Relaxed structures from a DFT study of HCl adsorbed on Ir(111), with a quarter layer of O in fcc hollows (2×2)

They can include metastable forms and reference structures, such as a clean host or a free molecule. Learned potentials proposed many of the starting structures, and made any amorphous part.

A slab (ClHIr64O4), relaxed in r2SCAN+rVV10 with the first 32 atoms held:
70
Lattice="10.8437 0 0 -5.4218 9.3909 0 0 0 25" pbc="T T F"
Ir 0 1.565 5
Ir 2.711 1.565 5
Ir 5.422 1.565 5
Ir 8.133 1.565 5
Ir -1.355 3.913 5
Ir 1.355 3.913 5
Ir 4.066 3.913 5
Ir 6.777 3.913 5
Ir -2.711 6.261 5
Ir 0 6.261 5
Ir 2.711 6.261 5
Ir 5.422 6.261 5
Ir -4.066 8.608 5
Ir -1.355 8.608 5
Ir 1.355 8.608 5
Ir 4.066 8.608 5
Ir 1.355 0.783 7.213
Ir 4.066 0.783 7.213
Ir 6.777 0.783 7.213
Ir 9.488 0.783 7.213
Ir 0 3.13 7.213
Ir 2.711 3.13 7.213
Ir 5.422 3.13 7.213
Ir 8.133 3.13 7.213
Ir -1.355 5.478 7.213
Ir 1.355 5.478 7.213
Ir 4.066 5.478 7.213
Ir 6.777 5.478 7.213
Ir -2.711 7.826 7.213
Ir 0 7.826 7.213
Ir 2.711 7.826 7.213
Ir 5.422 7.826 7.213
Ir 1.356 2.343 9.407
Ir 4.07 2.349 9.381
Ir 6.782 2.344 9.395
Ir -1.351 2.352 9.378
Ir -2.703 4.692 9.38
Ir 0 4.692 9.381
Ir 2.718 4.691 9.377
Ir 5.423 4.691 9.382
Ir -4.061 7.043 9.382
Ir -1.349 7.042 9.398
Ir 1.359 7.05 9.401
Ir 4.068 7.043 9.397
Ir -5.412 9.385 9.375
Ir -2.709 9.386 9.383
Ir 0.012 9.385 9.395
Ir 2.711 9.387 9.39
Ir 0.044 1.59 11.633
Ir 2.649 1.598 11.639
Ir 5.476 1.615 11.623
Ir 8.084 1.613 11.607
Ir 1.355 3.846 11.637
Ir -1.352 3.91 11.561
Ir 4.067 3.911 11.558
Ir 6.779 3.852 11.63
Ir -2.655 6.291 11.632
Ir -0.066 6.288 11.63
Ir 2.778 6.279 11.622
Ir 5.368 6.292 11.634
Ir -1.366 8.537 11.631
Ir 4.086 8.544 11.607
Ir -4.065 8.609 11.558
Ir 1.363 8.611 11.618
O 4.073 0.783 12.829
O 1.357 5.484 12.833
O 6.777 5.477 12.838
O 9.453 0.763 12.873
Cl 1.535 8.718 14.149
H 2.667 9.372 14.113

A slab (ClHIr64O4), relaxed in r2SCAN+rVV10 with the first 32 atoms held:
70
Lattice="10.8437 0 0 -5.4218 9.3909 0 0 0 25" pbc="T T F"
Ir 0 1.565 5
Ir 2.711 1.565 5
Ir 5.422 1.565 5
Ir 8.133 1.565 5
Ir -1.355 3.913 5
Ir 1.355 3.913 5
Ir 4.066 3.913 5
Ir 6.777 3.913 5
Ir -2.711 6.261 5
Ir 0 6.261 5
Ir 2.711 6.261 5
Ir 5.422 6.261 5
Ir -4.066 8.608 5
Ir -1.355 8.608 5
Ir 1.355 8.608 5
Ir 4.066 8.608 5
Ir 1.355 0.783 7.213
Ir 4.066 0.783 7.213
Ir 6.777 0.783 7.213
Ir 9.488 0.783 7.213
Ir 0 3.13 7.213
Ir 2.711 3.13 7.213
Ir 5.422 3.13 7.213
Ir 8.133 3.13 7.213
Ir -1.355 5.478 7.213
Ir 1.355 5.478 7.213
Ir 4.066 5.478 7.213
Ir 6.777 5.478 7.213
Ir -2.711 7.826 7.213
Ir 0 7.826 7.213
Ir 2.711 7.826 7.213
Ir 5.422 7.826 7.213
Ir -1.353 2.349 9.382
Ir 4.072 2.348 9.383
Ir 6.781 2.342 9.398
Ir 1.359 2.35 9.408
Ir -2.705 4.69 9.38
Ir -0.002 4.69 9.378
Ir 2.72 4.69 9.375
Ir 5.424 4.691 9.382
Ir -4.063 7.045 9.382
Ir -1.35 7.042 9.395
Ir 1.359 7.044 9.388
Ir 4.068 7.042 9.396
Ir -5.414 9.387 9.377
Ir -2.71 9.388 9.381
Ir 0.012 9.383 9.395
Ir 2.707 9.384 9.401
Ir 0.057 1.599 11.637
Ir 2.651 1.602 11.639
Ir 5.478 1.608 11.632
Ir 8.076 1.607 11.631
Ir 6.778 3.848 11.632
Ir -1.351 3.911 11.561
Ir 1.356 3.863 11.633
Ir 4.066 3.911 11.558
Ir -2.657 6.29 11.63
Ir -0.067 6.278 11.605
Ir 2.777 6.275 11.605
Ir 5.367 6.292 11.633
Ir -1.372 8.537 11.623
Ir 4.083 8.541 11.623
Ir -4.065 8.609 11.558
Ir 1.357 8.599 11.618
O 4.068 0.776 12.829
O 9.484 0.778 12.833
O 6.778 5.479 12.837
O 1.355 5.525 12.878
H 1.345 7.037 14.063
Cl 1.348 8.347 14.151

A slab (ClHIr64O4), relaxed in r2SCAN+rVV10 with the first 32 atoms held:
70
Lattice="10.8437 0 0 -5.4218 9.3909 0 0 0 25" pbc="T T F"
Ir 0 1.565 5
Ir 2.711 1.565 5
Ir 5.422 1.565 5
Ir 8.133 1.565 5
Ir -1.355 3.913 5
Ir 1.355 3.913 5
Ir 4.066 3.913 5
Ir 6.777 3.913 5
Ir -2.711 6.261 5
Ir 0 6.261 5
Ir 2.711 6.261 5
Ir 5.422 6.261 5
Ir -4.066 8.608 5
Ir -1.355 8.608 5
Ir 1.355 8.608 5
Ir 4.066 8.608 5
Ir 1.355 0.783 7.213
Ir 4.066 0.783 7.213
Ir 6.777 0.783 7.213
Ir 9.488 0.783 7.213
Ir 0 3.13 7.213
Ir 2.711 3.13 7.213
Ir 5.422 3.13 7.213
Ir 8.133 3.13 7.213
Ir -1.355 5.478 7.213
Ir 1.355 5.478 7.213
Ir 4.066 5.478 7.213
Ir 6.777 5.478 7.213
Ir -2.711 7.826 7.213
Ir 0 7.826 7.213
Ir 2.711 7.826 7.213
Ir 5.422 7.826 7.213
Ir -1.353 2.342 9.378
Ir 1.359 2.334 9.403
Ir 4.074 2.344 9.381
Ir 6.782 2.344 9.397
Ir -2.704 4.691 9.383
Ir -0.002 4.694 9.38
Ir 2.72 4.697 9.376
Ir 5.423 4.691 9.387
Ir -4.062 7.034 9.387
Ir -1.338 7.034 9.428
Ir 4.057 7.034 9.425
Ir 1.358 7.062 9.407
Ir -2.703 9.373 9.38
Ir 0.011 9.386 9.398
Ir 2.708 9.386 9.404
Ir 5.425 9.372 9.373
Ir 1.355 3.828 11.519
Ir 0.044 1.56 11.626
Ir 2.663 1.568 11.631
Ir 5.461 1.63 11.625
Ir 8.091 1.628 11.626
Ir -1.322 3.917 11.559
Ir 4.034 3.922 11.558
Ir 6.78 3.856 11.635
Ir -2.642 6.276 11.638
Ir 0.004 6.261 11.599
Ir 2.712 6.269 11.606
Ir 5.354 6.282 11.647
Ir -4.064 8.592 11.562
Ir -1.382 8.554 11.628
Ir 1.359 8.63 11.618
Ir 4.1 8.561 11.625
O 4.075 0.79 12.846
O 6.779 5.474 12.84
O 9.478 0.791 12.853
O 1.36 5.904 13.197
H 1.354 6.713 13.77
Cl 1.344 8.743 13.955

A slab (ClHIr64O4), relaxed in rev-vdW-DF2 with the first 32 atoms held:
70
Lattice="10.9141 0 0 -5.4571 9.4519 0 0 0 25.1625" pbc="T T F"
Ir 0 1.575 5.032
Ir 2.729 1.575 5.032
Ir 5.457 1.575 5.032
Ir 8.186 1.575 5.032
Ir -1.364 3.938 5.032
Ir 1.364 3.938 5.032
Ir 4.092 3.938 5.032
Ir 6.821 3.938 5.032
Ir -2.729 6.302 5.032
Ir 0 6.302 5.032
Ir 2.729 6.302 5.032
Ir 5.457 6.302 5.032
Ir -4.092 8.664 5.032
Ir -1.364 8.664 5.032
Ir 1.364 8.664 5.032
Ir 4.092 8.664 5.032
Ir 1.364 0.788 7.26
Ir 4.092 0.788 7.26
Ir 6.821 0.788 7.26
Ir 9.55 0.788 7.26
Ir 0 3.15 7.26
Ir 2.729 3.15 7.26
Ir 5.457 3.15 7.26
Ir 8.186 3.15 7.26
Ir -1.364 5.514 7.26
Ir 1.364 5.514 7.26
Ir 4.092 5.514 7.26
Ir 6.821 5.514 7.26
Ir -2.729 7.877 7.26
Ir 0 7.877 7.26
Ir 2.729 7.877 7.26
Ir 5.457 7.877 7.26
Ir -1.361 2.367 9.44
Ir 4.096 2.363 9.443
Ir -2.722 4.724 9.442
Ir 0.001 4.723 9.443
Ir 2.734 4.722 9.438
Ir 5.458 4.723 9.444
Ir -4.087 7.089 9.444
Ir -5.449 9.447 9.437
Ir -2.726 9.448 9.445
Ir 2.728 9.449 9.449
Ir 1.364 2.358 9.477
Ir 6.825 2.36 9.463
Ir -1.358 7.088 9.465
Ir 1.368 7.097 9.462
Ir 4.095 7.088 9.464
Ir 0.012 9.447 9.456
Ir -1.36 3.935 11.635
Ir 4.094 3.937 11.633
Ir -4.091 8.665 11.633
Ir 0.039 1.597 11.702
Ir 2.674 1.606 11.713
Ir 5.504 1.622 11.695
Ir 8.143 1.621 11.676
Ir 1.365 3.88 11.709
Ir 6.823 3.882 11.703
Ir -2.676 6.331 11.706
Ir -0.059 6.326 11.704
Ir 2.79 6.316 11.694
Ir 5.408 6.33 11.707
Ir -1.374 8.6 11.704
Ir 4.114 8.606 11.676
Ir 1.373 8.667 11.691
O 4.101 0.787 12.927
O 1.366 5.52 12.93
O 6.822 5.513 12.931
O 9.506 0.762 12.973
H 8.2 0.01 14.149
Cl 1.598 8.8 14.248

A slab (ClHIr64O4), relaxed in vdW-DF2 with the first 32 atoms held:
70
Lattice="11.2731 0 0 -5.6365 9.7628 0 0 0 25.99" pbc="T T F"
Ir 0 1.627 5.198
Ir 2.818 1.627 5.198
Ir 5.637 1.627 5.198
Ir 8.455 1.627 5.198
Ir -1.409 4.068 5.198
Ir 1.409 4.068 5.198
Ir 4.227 4.068 5.198
Ir 7.045 4.068 5.198
Ir -2.818 6.509 5.198
Ir 0 6.509 5.198
Ir 2.818 6.509 5.198
Ir 5.637 6.509 5.198
Ir -4.227 8.949 5.198
Ir -1.409 8.949 5.198
Ir 1.409 8.949 5.198
Ir 4.227 8.949 5.198
Ir 1.409 0.814 7.499
Ir 4.227 0.814 7.499
Ir 7.045 0.814 7.499
Ir 9.864 0.814 7.499
Ir 0 3.254 7.499
Ir 2.818 3.254 7.499
Ir 5.637 3.254 7.499
Ir 8.455 3.254 7.499
Ir -1.409 5.695 7.499
Ir 1.409 5.695 7.499
Ir 4.227 5.695 7.499
Ir 7.045 5.695 7.499
Ir -2.818 8.136 7.499
Ir 0 8.136 7.499
Ir 2.818 8.136 7.499
Ir 5.637 8.136 7.499
Ir -1.406 2.442 9.743
Ir 4.229 2.441 9.746
Ir -2.811 4.877 9.74
Ir 0.001 4.878 9.745
Ir 2.826 4.876 9.741
Ir 5.637 4.879 9.746
Ir -4.224 7.322 9.745
Ir -5.627 9.758 9.739
Ir -2.817 9.761 9.746
Ir 0.01 9.758 9.747
Ir 2.819 9.761 9.747
Ir 1.408 2.439 9.774
Ir 7.046 2.44 9.766
Ir -1.408 7.322 9.769
Ir 1.411 7.324 9.753
Ir 4.227 7.322 9.766
Ir -1.406 4.065 12.005
Ir 4.228 4.065 12.004
Ir -4.224 8.948 12.005
Ir 1.414 8.949 12.024
Ir 0.081 1.674 12.117
Ir 2.709 1.684 12.116
Ir 5.734 1.689 12.106
Ir 8.362 1.692 12.096
Ir 1.404 3.955 12.115
Ir 7.047 3.965 12.11
Ir -2.728 6.56 12.111
Ir -0.107 6.564 12.11
Ir 2.92 6.561 12.105
Ir 5.541 6.566 12.112
Ir -1.413 8.836 12.11
Ir 4.239 8.845 12.094
O 4.23 0.816 13.231
O 1.411 5.7 13.233
O 7.042 5.695 13.25
O 9.841 0.802 13.275
H 8.497 0.011 14.961
Cl 1.764 9.121 15.197

A slab (ClHIr64O4), relaxed in RPBE with the first 32 atoms held:
70
Lattice="10.9911 0 0 -5.4956 9.5186 0 0 0 25.34" pbc="T T F"
Ir 0 1.586 5.068
Ir 2.748 1.586 5.068
Ir 5.496 1.586 5.068
Ir 8.244 1.586 5.068
Ir -1.373 3.966 5.068
Ir 1.373 3.966 5.068
Ir 4.121 3.966 5.068
Ir 6.869 3.966 5.068
Ir -2.748 6.346 5.068
Ir 0 6.346 5.068
Ir 2.748 6.346 5.068
Ir 5.496 6.346 5.068
Ir -4.121 8.725 5.068
Ir -1.373 8.725 5.068
Ir 1.373 8.725 5.068
Ir 4.121 8.725 5.068
Ir 1.373 0.794 7.311
Ir 4.121 0.794 7.311
Ir 6.869 0.794 7.311
Ir 9.617 0.794 7.311
Ir 0 3.173 7.311
Ir 2.748 3.173 7.311
Ir 5.496 3.173 7.311
Ir 8.244 3.173 7.311
Ir -1.373 5.553 7.311
Ir 1.373 5.553 7.311
Ir 4.121 5.553 7.311
Ir 6.869 5.553 7.311
Ir -2.748 7.932 7.311
Ir 0 7.932 7.311
Ir 2.748 7.932 7.311
Ir 5.496 7.932 7.311
Ir -1.37 2.381 9.508
Ir 1.377 2.377 9.53
Ir 4.125 2.381 9.509
Ir 6.874 2.377 9.53
Ir -2.741 4.755 9.504
Ir 0.001 4.756 9.508
Ir 2.755 4.755 9.504
Ir 5.496 4.756 9.508
Ir -4.118 7.14 9.508
Ir -1.37 7.137 9.529
Ir 1.378 7.14 9.508
Ir 4.125 7.138 9.53
Ir -5.489 9.515 9.504
Ir -2.747 9.515 9.508
Ir 0.007 9.515 9.504
Ir 2.748 9.515 9.508
Ir -1.373 3.965 11.711
Ir 4.123 3.966 11.711
Ir -4.121 8.725 11.711
Ir 1.376 8.725 11.711
Ir 0.055 1.619 11.785
Ir 2.687 1.621 11.792
Ir 5.552 1.62 11.789
Ir 8.185 1.62 11.787
Ir 1.373 3.901 11.789
Ir 6.869 3.901 11.789
Ir -2.691 6.379 11.789
Ir -0.061 6.381 11.791
Ir 2.804 6.379 11.789
Ir 5.435 6.381 11.791
Ir -1.374 8.66 11.789
Ir 4.121 8.662 11.785
O 4.121 0.794 13.011
O 9.617 0.794 13.028
O 1.373 5.553 13.012
O 6.868 5.553 13.011
H 9.619 0.816 15.242
Cl 9.619 0.836 16.536

A slab (ClHIr64O4), relaxed in rev-vdW-DF2 with the first 32 atoms held:
70
Lattice="10.9141 0 0 -5.4571 9.4519 0 0 0 25.1625" pbc="T T F"
Ir 0 1.575 5.032
Ir 2.729 1.575 5.032
Ir 5.457 1.575 5.032
Ir 8.186 1.575 5.032
Ir -1.364 3.938 5.032
Ir 1.364 3.938 5.032
Ir 4.092 3.938 5.032
Ir 6.821 3.938 5.032
Ir -2.729 6.302 5.032
Ir 0 6.302 5.032
Ir 2.729 6.302 5.032
Ir 5.457 6.302 5.032
Ir -4.092 8.664 5.032
Ir -1.364 8.664 5.032
Ir 1.364 8.664 5.032
Ir 4.092 8.664 5.032
Ir 1.364 0.788 7.26
Ir 4.092 0.788 7.26
Ir 6.821 0.788 7.26
Ir 9.55 0.788 7.26
Ir 0 3.15 7.26
Ir 2.729 3.15 7.26
Ir 5.457 3.15 7.26
Ir 8.186 3.15 7.26
Ir -1.364 5.514 7.26
Ir 1.364 5.514 7.26
Ir 4.092 5.514 7.26
Ir 6.821 5.514 7.26
Ir -2.729 7.877 7.26
Ir 0 7.877 7.26
Ir 2.729 7.877 7.26
Ir 5.457 7.877 7.26
Ir 0.002 0.001 9.44
Ir 4.096 2.363 9.441
Ir -2.719 4.721 9.448
Ir 2.729 4.724 9.44
Ir 5.462 4.722 9.444
Ir -4.087 7.087 9.444
Ir -2.727 9.449 9.441
Ir -1.364 2.369 9.451
Ir 1.362 2.365 9.46
Ir 6.826 2.361 9.458
Ir -0.005 4.723 9.451
Ir -1.36 7.086 9.458
Ir 1.363 7.099 9.471
Ir 4.092 7.089 9.459
Ir 0.015 9.443 9.463
Ir 2.719 9.448 9.471
Ir 4.094 3.936 11.631
Ir -4.091 8.665 11.631
Ir 0.059 1.602 11.704
Ir 2.669 1.61 11.704
Ir 5.502 1.627 11.698
Ir 8.129 1.623 11.694
Ir -1.361 3.936 11.697
Ir 1.371 3.875 11.703
Ir 6.814 3.879 11.706
Ir -2.681 6.337 11.706
Ir -0.069 6.327 11.694
Ir 2.798 6.315 11.697
Ir 5.404 6.332 11.708
Ir -1.387 8.6 11.698
Ir 4.116 8.597 11.697
Ir 1.368 8.662 11.713
O 4.088 0.79 12.91
O 9.549 0.785 12.907
O 1.366 5.516 12.907
O 6.818 5.516 12.924
H -1.376 3.946 13.296
Cl 1.349 8.673 14.014

A slab (ClHIr64O4), relaxed in vdW-DF2 with the first 32 atoms held:
70
Lattice="11.2731 0 0 -5.6365 9.7628 0 0 0 25.99" pbc="T T F"
Ir 0 1.627 5.198
Ir 2.818 1.627 5.198
Ir 5.637 1.627 5.198
Ir 8.455 1.627 5.198
Ir -1.409 4.068 5.198
Ir 1.409 4.068 5.198
Ir 4.227 4.068 5.198
Ir 7.045 4.068 5.198
Ir -2.818 6.509 5.198
Ir 0 6.509 5.198
Ir 2.818 6.509 5.198
Ir 5.637 6.509 5.198
Ir -4.227 8.949 5.198
Ir -1.409 8.949 5.198
Ir 1.409 8.949 5.198
Ir 4.227 8.949 5.198
Ir 1.409 0.814 7.499
Ir 4.227 0.814 7.499
Ir 7.045 0.814 7.499
Ir 9.864 0.814 7.499
Ir 0 3.254 7.499
Ir 2.818 3.254 7.499
Ir 5.637 3.254 7.499
Ir 8.455 3.254 7.499
Ir -1.409 5.695 7.499
Ir 1.409 5.695 7.499
Ir 4.227 5.695 7.499
Ir 7.045 5.695 7.499
Ir -2.818 8.136 7.499
Ir 0 8.136 7.499
Ir 2.818 8.136 7.499
Ir 5.637 8.136 7.499
Ir 0.001 0.001 9.737
Ir 4.231 2.44 9.74
Ir -2.805 4.874 9.747
Ir 2.818 4.88 9.737
Ir 5.641 4.879 9.741
Ir -4.223 7.32 9.741
Ir -2.816 9.761 9.739
Ir -1.411 2.448 9.755
Ir 1.402 2.445 9.764
Ir 7.048 2.442 9.761
Ir -0.007 4.88 9.755
Ir -1.409 7.319 9.761
Ir 1.405 7.334 9.78
Ir 4.224 7.324 9.762
Ir 0.02 9.752 9.769
Ir 2.806 9.761 9.781
Ir 4.227 4.065 12
Ir -4.225 8.951 12
Ir 0.107 1.679 12.102
Ir 2.719 1.684 12.105
Ir 5.718 1.71 12.098
Ir 8.345 1.711 12.091
Ir 1.418 3.949 12.101
Ir 7.037 3.984 12.107
Ir -1.403 4.064 12.093
Ir 2.943 6.545 12.095
Ir -2.75 6.558 12.107
Ir -0.127 6.561 12.091
Ir 5.559 6.553 12.111
Ir -1.44 8.837 12.098
Ir 4.258 8.823 12.095
Ir 1.413 8.947 12.097
O 4.224 0.816 13.221
O 9.86 0.81 13.191
O 1.41 5.7 13.191
O 7.04 5.698 13.278
H -1.412 4.07 13.703
Cl 1.389 8.961 14.47

A slab (ClHIr64O4), relaxed in RPBE with the first 32 atoms held:
70
Lattice="10.9911 0 0 -5.4956 9.5186 0 0 0 25.34" pbc="T T F"
Ir 0 1.586 5.068
Ir 2.748 1.586 5.068
Ir 5.496 1.586 5.068
Ir 8.244 1.586 5.068
Ir -1.373 3.966 5.068
Ir 1.373 3.966 5.068
Ir 4.121 3.966 5.068
Ir 6.869 3.966 5.068
Ir -2.748 6.346 5.068
Ir 0 6.346 5.068
Ir 2.748 6.346 5.068
Ir 5.496 6.346 5.068
Ir -4.121 8.725 5.068
Ir -1.373 8.725 5.068
Ir 1.373 8.725 5.068
Ir 4.121 8.725 5.068
Ir 1.373 0.794 7.311
Ir 4.121 0.794 7.311
Ir 6.869 0.794 7.311
Ir 9.617 0.794 7.311
Ir 0 3.173 7.311
Ir 2.748 3.173 7.311
Ir 5.496 3.173 7.311
Ir 8.244 3.173 7.311
Ir -1.373 5.553 7.311
Ir 1.373 5.553 7.311
Ir 4.121 5.553 7.311
Ir 6.869 5.553 7.311
Ir -2.748 7.932 7.311
Ir 0 7.932 7.311
Ir 2.748 7.932 7.311
Ir 5.496 7.932 7.311
Ir 0.003 0 9.502
Ir -1.374 2.386 9.514
Ir 1.372 2.381 9.522
Ir 4.126 2.38 9.503
Ir 6.876 2.377 9.523
Ir -2.738 4.754 9.51
Ir -0.005 4.756 9.514
Ir 2.749 4.757 9.502
Ir 5.501 4.755 9.506
Ir -4.115 7.137 9.506
Ir -1.369 7.135 9.523
Ir 4.122 7.139 9.523
Ir 1.373 7.151 9.537
Ir -2.746 9.515 9.503
Ir 0.017 9.509 9.529
Ir 2.737 9.514 9.537
Ir 4.123 3.964 11.706
Ir -4.119 8.725 11.706
Ir 0.062 1.614 11.784
Ir 2.686 1.622 11.784
Ir 5.541 1.64 11.778
Ir 8.187 1.635 11.774
Ir 1.381 3.899 11.784
Ir 6.863 3.907 11.787
Ir -1.371 3.964 11.78
Ir -2.7 6.381 11.787
Ir -0.07 6.371 11.774
Ir 2.821 6.359 11.777
Ir 5.442 6.377 11.789
Ir -1.397 8.66 11.778
Ir 1.378 8.723 11.811
Ir 4.146 8.656 11.777
O 4.112 0.799 12.998
O 9.623 0.791 12.994
O 1.378 5.549 12.994
O 6.864 5.556 13.016
H -1.384 3.973 13.374
Cl 1.362 8.732 14.135
